Relaxed structures from a DFT study of interstitial C at the 30° Shockley partial in Si (Fd-3m)

They can include metastable forms and reference structures, such as a clean host or a free molecule. Learned potentials proposed many of the starting structures, and made any amorphous part.

The defect in the perfect supercell (CSi576, charge +1, net moment 1 μB), relaxed in r2SCAN:
577
Lattice="20.0042 -18.8602 0 20.0042 18.8602 0 0 0 15.3993" pbc="T T T"
Si 11.107 -10.203 0.001
Si 13.335 -9.433 0
Si 20 -9.443 -0.001
Si 13.338 -7.075 0
Si 20.003 -7.083 -0.001
Si 8.893 -6.283 0.001
Si 15.56 -6.291 0
Si 22.225 -6.295 -0.001
Si 8.896 -3.926 0
Si 15.56 -3.933 0
Si 22.225 -3.937 -0.001
Si 4.459 -3.144 0.001
Si 11.118 -3.143 0
Si 17.782 -3.148 0
Si 24.447 -3.148 0
Si 4.458 -0.787 0.002
Si 11.115 -0.786 0
Si 17.776 -0.79 0
Si 24.43 -0.79 0.001
Si 30.986 -0.769 0.036
Si 0.058 -0.009 0.017
Si 6.677 0.003 0
Si 13.336 0 0
Si 19.997 -0.005 0
Si 26.645 0.004 0.006
Si 6.669 2.36 0
Si 13.333 2.357 0
Si 19.997 2.352 0
Si 26.651 2.361 0.002
Si 33.279 2.469 0.035
Si 8.891 3.147 -0.001
Si 15.555 3.142 0
Si 22.218 3.139 0.001
Si 28.868 3.158 0.007
Si 8.892 5.506 -0.001
Si 15.557 5.5 0
Si 22.222 5.496 0
Si 28.88 5.513 0.002
Si 11.114 6.292 -0.002
Si 17.781 6.279 0.001
Si 24.443 6.286 0.001
Si 31.1 6.304 0.006
Si 17.787 8.634 0.002
Si 24.449 8.643 0
Si 11.117 8.652 -0.002
Si 20.01 9.419 0.001
Si 26.67 9.433 0.001
Si 20.019 11.774 0.003
Si 26.676 11.79 0
Si 15.586 12.523 0.017
Si 22.238 12.566 0.001
Si 22.246 14.923 0.003
Si 17.847 15.671 0.032
Si 35.643 -3.996 0.063
Si 37.877 -0.839 0.062
Si 33.144 0.133 0.184
Si 18.89 -15.725 1.923
Si 18.89 -13.367 1.923
Si 25.56 -13.359 1.924
Si 14.444 -12.584 1.922
Si 21.113 -12.58 1.923
Si 14.448 -10.224 1.922
Si 21.115 -10.222 1.924
Si 27.785 -10.214 1.924
Si 9.998 -9.422 1.927
Si 16.671 -9.439 1.923
Si 23.339 -9.434 1.923
Si 10.004 -7.067 1.925
Si 16.671 -7.08 1.923
Si 23.34 -7.077 1.923
Si 30.01 -7.068 1.923
Si 12.228 -6.288 1.925
Si 18.893 -6.294 1.924
Si 25.564 -6.289 1.923
Si 32.233 -6.283 1.923
Si 5.567 -3.929 1.927
Si 12.229 -3.93 1.924
Si 18.892 -3.936 1.924
Si 25.564 -3.932 1.922
Si 32.231 -3.924 1.926
Si 21.114 -3.15 1.924
Si 34.456 -3.153 1.917
Si 7.787 -3.14 1.925
Si 14.45 -3.146 1.925
Si 27.788 -3.141 1.923
Si 1.144 -0.799 1.944
Si 7.785 -0.783 1.926
Si 14.446 -0.788 1.924
Si 21.105 -0.793 1.925
Si 27.733 -0.786 1.941
Si 34.46 -0.794 1.922
Si 3.357 -0.001 1.933
Si 10.006 0.002 1.925
Si 16.666 -0.003 1.924
Si 23.324 -0.004 1.927
Si 36.684 -0.003 1.916
Si 3.331 2.355 1.923
Si 10.002 2.36 1.924
Si 16.665 2.355 1.925
Si 23.326 2.353 1.926
Si 29.972 2.378 1.938
Si 36.669 2.351 1.926
Si 5.554 3.145 1.923
Si 12.223 3.146 1.924
Si 18.887 3.138 1.925
Si 25.545 3.145 1.928
Si 12.223 5.504 1.924
Si 18.89 5.495 1.926
Si 25.552 5.502 1.926
Si 32.209 5.541 1.94
Si 7.779 6.289 1.924
Si 14.445 6.29 1.923
Si 21.112 6.28 1.925
Si 27.772 6.294 1.928
Si 14.448 8.649 1.923
Si 21.119 8.636 1.926
Si 27.781 8.65 1.926
Si 10.004 9.434 1.923
Si 16.679 9.41 1.932
Si 23.34 9.427 1.925
Si 16.694 11.762 1.944
Si 23.347 11.783 1.927
Si 18.915 12.547 1.936
Si 25.566 12.574 1.926
Si 21.148 15.705 1.936
Si 29.935 0.022 1.971
Si 32.182 3.196 1.97
Si 18.94 14.898 1.954
Si 20.003 -16.508 3.849
Si 22.225 -15.72 3.849
Si 15.556 -13.363 3.85
Si 22.225 -13.363 3.849
Si 17.78 -12.579 3.849
Si 24.448 -12.575 3.849
Si 17.782 -10.222 3.849
Si 24.45 -10.218 3.849
Si 13.337 -9.434 3.849
Si 20.005 -9.436 3.849
Si 26.673 -9.431 3.849
Si 13.339 -7.076 3.849
Si 20.005 -7.078 3.849
Si 26.673 -7.073 3.849
Si 8.893 -6.28 3.849
Si 15.562 -6.292 3.849
Si 22.228 -6.292 3.849
Si 28.896 -6.286 3.849
Si 8.898 -3.924 3.849
Si 15.56 -3.934 3.849
Si 22.227 -3.935 3.849
Si 28.894 -3.929 3.85
Si 35.572 -3.929 3.85
Si 11.12 -3.143 3.849
Si 17.782 -3.149 3.85
Si 24.449 -3.147 3.849
Si 11.117 -0.785 3.849
Si 17.774 -0.791 3.849
Si 37.788 -0.796 3.849
Si 0.004 -0.005 3.849
Si 13.337 0 3.849
Si 19.994 -0.006 3.848
Si 33.333 0.002 3.847
Si 6.667 2.36 3.849
Si 13.333 2.358 3.85
Si 19.996 2.35 3.849
Si 8.89 3.146 3.849
Si 15.554 3.143 3.849
Si 22.216 3.138 3.849
Si 8.89 5.503 3.849
Si 15.555 5.501 3.849
Si 22.222 5.494 3.849
Si 11.112 6.289 3.849
Si 24.441 6.287 3.849
Si 11.114 8.647 3.849
Si 24.45 8.643 3.849
Si 13.337 9.432 3.849
Si 26.67 9.434 3.849
Si 13.339 11.79 3.85
Si 26.678 11.79 3.849
Si 15.564 12.571 3.849
Si 17.794 15.707 3.849
Si 11.108 -10.199 3.856
Si 4.462 -3.144 3.855
Si 31.116 -3.141 3.851
Si 4.46 -0.787 3.857
Si 24.426 -0.791 3.856
Si 31.107 -0.784 3.852
Si 6.678 0.003 3.853
Si 26.64 0.004 3.865
Si 26.652 2.361 3.855
Si 33.333 2.363 3.852
Si 35.558 3.14 3.851
Si 28.869 3.158 3.862
Si 28.881 5.513 3.855
Si 17.781 6.276 3.853
Si 31.1 6.309 3.864
Si 17.787 8.631 3.857
Si 20.01 9.415 3.854
Si 20.021 11.77 3.86
Si 22.239 12.565 3.854
Si 22.25 14.922 3.86
Si 18.891 -15.722 5.775
Si 18.892 -13.364 5.775
Si 25.56 -13.359 5.775
Si 14.444 -12.576 5.775
Si 21.114 -12.578 5.775
Si 14.448 -10.219 5.775
Si 21.116 -10.22 5.775
Si 27.784 -10.215 5.775
Si 9.995 -9.413 5.775
Si 16.671 -9.436 5.775
Si 23.339 -9.433 5.775
Si 10.002 -7.06 5.775
Si 16.672 -7.078 5.775
Si 23.339 -7.076 5.775
Si 30.008 -7.071 5.775
Si 12.229 -6.289 5.775
Si 18.895 -6.293 5.775
Si 25.562 -6.289 5.775
Si 32.23 -6.285 5.775
Si 5.574 -3.931 5.775
Si 12.229 -3.931 5.775
Si 18.893 -3.935 5.775
Si 25.559 -3.932 5.775
Si 32.232 -3.928 5.775
Si 7.792 -3.14 5.775
Si 14.451 -3.146 5.775
Si 21.115 -3.15 5.775
Si 27.781 -3.143 5.775
Si 34.455 -3.144 5.775
Si 1.115 -0.791 5.775
Si 7.79 -0.783 5.775
Si 14.446 -0.788 5.775
Si 21.098 -0.793 5.775
Si 27.772 -0.787 5.775
Si 34.449 -0.786 5.775
Si 3.338 -0.001 5.775
Si 10.01 0.002 5.775
Si 16.666 -0.003 5.775
Si 23.314 -0.003 5.775
Si 29.995 0.006 5.775
Si 36.675 -0.006 5.775
Si 3.333 2.356 5.775
Si 10.001 2.36 5.775
Si 16.664 2.355 5.775
Si 23.322 2.354 5.775
Si 29.993 2.363 5.775
Si 36.673 2.351 5.775
Si 5.556 3.144 5.775
Si 12.223 3.145 5.775
Si 18.887 3.134 5.775
Si 25.54 3.148 5.775
Si 32.217 3.147 5.775
Si 12.223 5.503 5.775
Si 18.892 5.489 5.775
Si 25.549 5.504 5.774
Si 32.223 5.507 5.775
Si 7.778 6.287 5.775
Si 14.445 6.288 5.775
Si 21.113 6.275 5.775
Si 27.768 6.299 5.774
Si 14.448 8.646 5.775
Si 21.123 8.63 5.775
Si 27.779 8.654 5.775
Si 10.002 9.431 5.775
Si 16.671 9.427 5.775
Si 23.342 9.424 5.775
Si 16.676 11.786 5.775
Si 23.351 11.78 5.775
Si 18.9 12.565 5.775
Si 25.57 12.573 5.775
Si 18.904 14.923 5.775
Si 21.126 15.712 5.775
Si 20.003 -16.508 7.7
Si 22.225 -15.72 7.7
Si 15.556 -13.363 7.7
Si 22.225 -13.363 7.7
Si 17.78 -12.579 7.7
Si 24.448 -12.575 7.7
Si 11.108 -10.199 7.694
Si 17.782 -10.222 7.7
Si 24.45 -10.218 7.7
Si 13.337 -9.434 7.701
Si 20.005 -9.436 7.7
Si 26.673 -9.431 7.7
Si 13.339 -7.076 7.701
Si 20.005 -7.078 7.7
Si 26.673 -7.073 7.7
Si 8.893 -6.28 7.701
Si 15.562 -6.292 7.7
Si 22.228 -6.292 7.701
Si 28.896 -6.286 7.7
Si 8.898 -3.924 7.701
Si 15.56 -3.934 7.7
Si 22.227 -3.935 7.701
Si 28.894 -3.929 7.7
Si 35.572 -3.929 7.7
Si 4.462 -3.144 7.695
Si 11.12 -3.143 7.7
Si 17.782 -3.149 7.7
Si 24.449 -3.147 7.701
Si 31.116 -3.141 7.698
Si 4.46 -0.787 7.693
Si 11.117 -0.785 7.7
Si 17.774 -0.791 7.7
Si 24.426 -0.791 7.693
Si 31.107 -0.784 7.697
Si 37.788 -0.796 7.7
Si 0.004 -0.005 7.7
Si 6.678 0.003 7.697
Si 13.337 0 7.7
Si 19.994 -0.007 7.701
Si 26.64 0.004 7.685
Si 33.334 0.002 7.702
Si 6.667 2.36 7.7
Si 13.333 2.358 7.7
Si 19.996 2.35 7.7
Si 26.652 2.361 7.695
Si 33.333 2.363 7.697
Si 8.89 3.146 7.7
Si 15.554 3.143 7.7
Si 22.216 3.138 7.7
Si 35.558 3.14 7.698
Si 28.869 3.158 7.688
Si 8.89 5.503 7.7
Si 15.555 5.501 7.7
Si 22.222 5.494 7.7
Si 28.881 5.513 7.694
Si 11.112 6.289 7.7
Si 17.781 6.276 7.697
Si 24.441 6.287 7.7
Si 31.101 6.309 7.685
Si 11.114 8.647 7.7
Si 17.787 8.631 7.693
Si 24.45 8.643 7.7
Si 13.337 9.432 7.7
Si 20.01 9.415 7.695
Si 26.67 9.434 7.7
Si 13.339 11.79 7.7
Si 20.021 11.77 7.689
Si 26.678 11.79 7.7
Si 15.563 12.571 7.7
Si 22.239 12.565 7.695
Si 22.25 14.922 7.69
Si 17.794 15.707 7.7
Si 18.89 -15.725 9.626
Si 18.89 -13.367 9.626
Si 25.56 -13.359 9.626
Si 14.444 -12.584 9.627
Si 21.113 -12.58 9.626
Si 14.448 -10.224 9.627
Si 21.115 -10.222 9.626
Si 27.785 -10.214 9.626
Si 9.998 -9.422 9.622
Si 16.671 -9.439 9.626
Si 23.339 -9.434 9.626
Si 10.004 -7.067 9.624
Si 16.671 -7.08 9.626
Si 23.34 -7.077 9.626
Si 30.01 -7.068 9.626
Si 12.228 -6.288 9.625
Si 18.893 -6.294 9.626
Si 25.564 -6.289 9.627
Si 32.233 -6.283 9.626
Si 5.567 -3.929 9.623
Si 12.229 -3.93 9.625
Si 18.892 -3.936 9.625
Si 25.564 -3.932 9.627
Si 32.231 -3.924 9.624
Si 21.114 -3.15 9.625
Si 34.455 -3.153 9.633
Si 7.787 -3.139 9.625
Si 14.45 -3.146 9.625
Si 27.788 -3.141 9.627
Si 1.144 -0.799 9.605
Si 7.785 -0.783 9.624
Si 14.446 -0.788 9.625
Si 21.105 -0.793 9.624
Si 27.733 -0.786 9.608
Si 34.46 -0.794 9.627
Si 3.357 -0.002 9.617
Si 10.006 0.002 9.624
Si 16.666 -0.003 9.625
Si 23.324 -0.004 9.622
Si 29.935 0.022 9.578
Si 36.684 -0.003 9.633
Si 3.331 2.355 9.626
Si 10.002 2.36 9.625
Si 16.665 2.355 9.625
Si 23.326 2.353 9.624
Si 29.972 2.378 9.611
Si 36.669 2.351 9.624
Si 5.554 3.145 9.626
Si 12.223 3.146 9.625
Si 18.887 3.138 9.624
Si 25.545 3.146 9.621
Si 32.182 3.196 9.579
Si 12.223 5.504 9.625
Si 18.89 5.495 9.623
Si 25.552 5.502 9.623
Si 32.209 5.541 9.609
Si 7.779 6.289 9.626
Si 14.445 6.29 9.626
Si 21.112 6.28 9.624
Si 27.772 6.294 9.621
Si 14.448 8.649 9.626
Si 21.119 8.636 9.623
Si 27.781 8.65 9.624
Si 10.004 9.434 9.626
Si 16.679 9.41 9.617
Si 23.34 9.427 9.624
Si 16.694 11.762 9.605
Si 23.347 11.783 9.623
Si 18.915 12.547 9.613
Si 25.567 12.574 9.624
Si 18.94 14.898 9.596
Si 21.148 15.705 9.613
Si 33.145 0.133 11.365
Si 11.107 -10.203 11.548
Si 13.335 -9.433 11.549
Si 13.338 -7.075 11.55
Si 8.893 -6.283 11.549
Si 15.56 -6.291 11.55
Si 35.643 -3.996 11.487
Si 8.896 -3.926 11.549
Si 15.56 -3.933 11.55
Si 4.459 -3.144 11.549
Si 11.118 -3.143 11.549
Si 17.782 -3.148 11.55
Si 24.447 -3.148 11.55
Si 4.458 -0.787 11.547
Si 11.115 -0.786 11.549
Si 17.776 -0.79 11.549
Si 24.43 -0.79 11.548
Si 30.986 -0.769 11.513
Si 37.877 -0.839 11.487
Si 0.058 -0.009 11.532
Si 6.677 0.003 11.549
Si 13.336 0 11.55
Si 19.997 -0.005 11.549
Si 26.645 0.005 11.544
Si 6.669 2.361 11.55
Si 13.333 2.357 11.55
Si 19.997 2.352 11.549
Si 26.651 2.361 11.547
Si 33.279 2.469 11.515
Si 15.555 3.142 11.55
Si 22.218 3.139 11.549
Si 28.868 3.158 11.542
Si 15.557 5.5 11.549
Si 22.222 5.496 11.549
Si 28.88 5.513 11.547
Si 17.781 6.278 11.549
Si 24.443 6.286 11.549
Si 31.1 6.304 11.544
Si 17.787 8.634 11.547
Si 24.449 8.643 11.549
Si 20.01 9.419 11.549
Si 26.67 9.433 11.549
Si 20.019 11.774 11.546
Si 26.676 11.79 11.549
Si 15.586 12.523 11.533
Si 22.238 12.566 11.548
Si 22.246 14.923 11.547
Si 17.847 15.671 11.518
Si 19.997 -16.517 11.551
Si 22.221 -15.721 11.554
Si 15.551 -13.384 11.557
Si 22.224 -13.365 11.551
Si 17.773 -12.593 11.553
Si 24.448 -12.574 11.551
Si 17.778 -10.232 11.552
Si 24.452 -10.217 11.551
Si 20 -9.443 11.551
Si 26.676 -9.426 11.551
Si 20.003 -7.083 11.55
Si 26.68 -7.068 11.553
Si 22.225 -6.295 11.55
Si 28.906 -6.275 11.553
Si 22.225 -3.937 11.55
Si 28.911 -3.918 11.557
Si 31.141 -3.118 11.553
Si 8.891 3.147 11.55
Si 35.546 3.108 11.554
Si 8.892 5.506 11.55
Si 11.114 6.292 11.551
Si 11.117 8.652 11.551
Si 13.338 9.438 11.554
Si 13.347 11.8 11.551
Si 18.824 -15.809 13.474
Si 18.858 -13.425 13.474
Si 25.568 -13.35 13.474
Si 14.441 -12.58 13.474
Si 21.089 -12.611 13.474
Si 14.446 -10.221 13.474
Si 21.101 -10.244 13.474
Si 27.802 -10.193 13.474
Si 9.997 -9.422 13.474
Si 16.669 -9.437 13.474
Si 23.328 -9.446 13.474
Si 30.031 -9.392 13.474
Si 10.002 -7.067 13.474
Si 16.67 -7.079 13.474
Si 23.333 -7.086 13.474
Si 30.054 -7.017 13.474
Si 12.227 -6.288 13.474
Si 18.893 -6.294 13.474
Si 25.558 -6.293 13.474
Si 32.292 -6.19 13.475
Si 5.567 -3.93 13.474
Si 12.228 -3.93 13.474
Si 18.892 -3.936 13.474
Si 25.558 -3.935 13.474
Si 32.363 -3.781 13.474
Si 34.738 -3.15 13.475
Si 7.787 -3.141 13.474
Si 14.449 -3.146 13.474
Si 21.114 -3.149 13.474
Si 27.782 -3.141 13.474
C 35.31 -1.391 13.474
Si 1.139 -0.797 13.474
Si 7.785 -0.784 13.474
Si 14.446 -0.788 13.474
Si 21.105 -0.792 13.474
Si 27.741 -0.784 13.474
Si 33.864 -0.379 13.474
Si 36.779 -0.266 13.474
Si 3.354 0 13.474
Si 10.006 0.002 13.474
Si 16.667 -0.003 13.474
Si 23.324 -0.003 13.474
Si 29.949 0.027 13.474
Si 36.582 2.181 13.474
Si 3.338 2.358 13.474
Si 10.002 2.359 13.474
Si 16.665 2.355 13.474
Si 23.326 2.354 13.474
Si 29.967 2.38 13.474
Si 12.223 3.145 13.474
Si 18.888 3.138 13.474
Si 25.545 3.146 13.474
Si 5.561 3.15 13.474
Si 32.18 3.182 13.474
Si 12.224 5.503 13.474
Si 18.891 5.494 13.474
Si 25.552 5.503 13.474
Si 32.209 5.533 13.474
Si 7.789 6.303 13.474
Si 14.447 6.287 13.474
Si 21.113 6.28 13.474
Si 27.772 6.294 13.474
Si 14.451 8.645 13.474
Si 21.119 8.636 13.474
Si 27.78 8.65 13.474
Si 16.678 9.415 13.474
Si 23.34 9.426 13.474
Si 16.691 11.768 13.474
Si 23.347 11.783 13.474
Si 18.912 12.555 13.474
Si 25.567 12.574 13.474
Si 18.924 14.91 13.474
Si 21.14 15.707 13.475
Si 19.997 -16.517 15.397
Si 22.221 -15.721 15.395
Si 15.551 -13.384 15.392
Si 22.224 -13.365 15.397
Si 17.773 -12.594 15.396
Si 24.448 -12.574 15.397
Si 17.778 -10.232 15.396
Si 24.451 -10.217 15.397
Si 26.676 -9.426 15.397
Si 26.68 -7.068 15.396
Si 28.906 -6.275 15.396
Si 28.911 -3.918 15.392
Si 31.141 -3.118 15.396
Si 35.546 3.108 15.395
Si 13.338 9.438 15.395
Si 13.347 11.8 15.398
